Relaxed structures: Fm-3m Pt(100) on I41/amd WB(001)

5 cells of Pt(100) on 4 of WB(001), with [031] along [010]; the film is strained by +0.4% and +0.4% in the plane and −0.5% along its normal. The learned potential PET-MAD placed the film on the substrate, for up to three pairs of terminations. DFT then relaxed up to 6 Å on each side of the interface, with the rest of the substrate held and the rest of the film rigid, and the same atoms of each slab alone.

The interface (B24Pt30W24), relaxed in r2SCAN+rVV10:
78
Lattice="6.2467 0 0 0 6.2467 0 0 0 36" pbc="T T F"
B 1.561 3.122 6.563
B 4.684 3.122 6.563
B 1.561 6.245 6.563
B 4.684 6.245 6.563
W -0.001 1.559 7.049
W 3.123 1.559 7.049
W -0.001 4.683 7.049
W 3.123 4.683 7.049
W 1.561 3.121 8.868
W 4.684 3.121 8.868
W 1.561 6.244 8.868
W 4.684 6.244 8.868
B 3.121 1.56 9.501
B 6.245 1.56 9.501
B 3.121 4.683 9.501
B 6.245 4.683 9.501
B 1.561 1.56 10.587
B 4.684 1.56 10.587
B 1.561 4.684 10.587
B 4.684 4.684 10.587
W 3.121 3.122 11.284
W 6.245 3.122 11.284
W 3.121 6.246 11.284
W 6.245 6.246 11.284
W 1.562 1.561 13.048
W 4.682 1.559 13.048
W 1.557 4.688 13.058
W 4.686 4.679 13.058
B 3.123 0.001 13.75
B 3.12 3.119 13.75
B 0 3.122 13.762
B 6.243 6.245 13.762
B 3.122 1.56 14.822
B 6.245 1.56 14.804
B 3.122 4.683 14.815
B 6.245 4.683 14.813
W 1.58 0.016 15.487
W 4.672 0.024 15.487
W 1.571 3.095 15.487
W 4.664 3.104 15.487
W 6.245 4.683 17.223
W 6.245 1.56 17.251
W 3.122 4.683 17.256
W 3.122 1.56 17.413
B 4.724 3.138 17.809
B 1.543 3.16 17.812
B 1.519 6.229 17.81
B 4.7 6.206 17.811
Pt 4.975 0.896 19.639
Pt 1.269 2.218 19.638
Pt 3.784 3.41 19.637
Pt 2.461 5.952 19.638
Pt 6.245 4.68 19.824
Pt 0.619 0.335 21.7
Pt 3.122 1.557 21.693
Pt 5.625 2.778 21.7
Pt 1.899 4.059 21.696
Pt 4.345 5.301 21.696
Pt 4.993 0.929 23.646
Pt 1.25 2.184 23.646
Pt 3.749 3.429 23.645
Pt 6.245 4.68 23.648
Pt 2.495 5.931 23.645
Pt 0.623 0.307 25.579
Pt 3.122 1.556 25.579
Pt 5.621 2.805 25.579
Pt 1.873 4.055 25.579
Pt 4.371 5.304 25.579
Pt 4.997 0.931 27.528
Pt 1.248 2.18 27.528
Pt 3.747 3.429 27.528
Pt 6.246 4.679 27.528
Pt 2.498 5.928 27.528
Pt 0.623 0.307 29.428
Pt 3.121 1.557 29.428
Pt 5.62 2.806 29.428
Pt 1.872 4.055 29.428
Pt 4.37 5.305 29.428

The strained slab of Fm-3m Pt(100) alone (Pt30), relaxed in r2SCAN+rVV10:
30
Lattice="6.2467 0 0 0 6.2467 0 0 0 23.04" pbc="T T F"
Pt 5.001 0.927 6.699
Pt 1.253 2.176 6.7
Pt 3.753 3.427 6.699
Pt 0.004 4.675 6.699
Pt 2.502 5.925 6.699
Pt 0.627 0.3 8.597
Pt 3.126 1.551 8.597
Pt 5.625 2.799 8.597
Pt 1.877 4.049 8.597
Pt 4.375 5.298 8.597
Pt 4.997 0.924 10.546
Pt 1.249 2.174 10.545
Pt 3.748 3.424 10.546
Pt 0 4.672 10.545
Pt 2.498 5.922 10.545
Pt 0.626 0.301 12.492
Pt 3.124 1.55 12.492
Pt 5.623 2.799 12.492
Pt 1.875 4.049 12.492
Pt 4.374 5.298 12.492
Pt 4.999 0.924 14.441
Pt 1.251 2.174 14.441
Pt 3.75 3.423 14.441
Pt 0.002 4.673 14.441
Pt 2.5 5.922 14.441
Pt 0.625 0.301 16.341
Pt 3.124 1.55 16.341
Pt 5.622 2.8 16.341
Pt 1.874 4.049 16.341
Pt 4.373 5.298 16.341
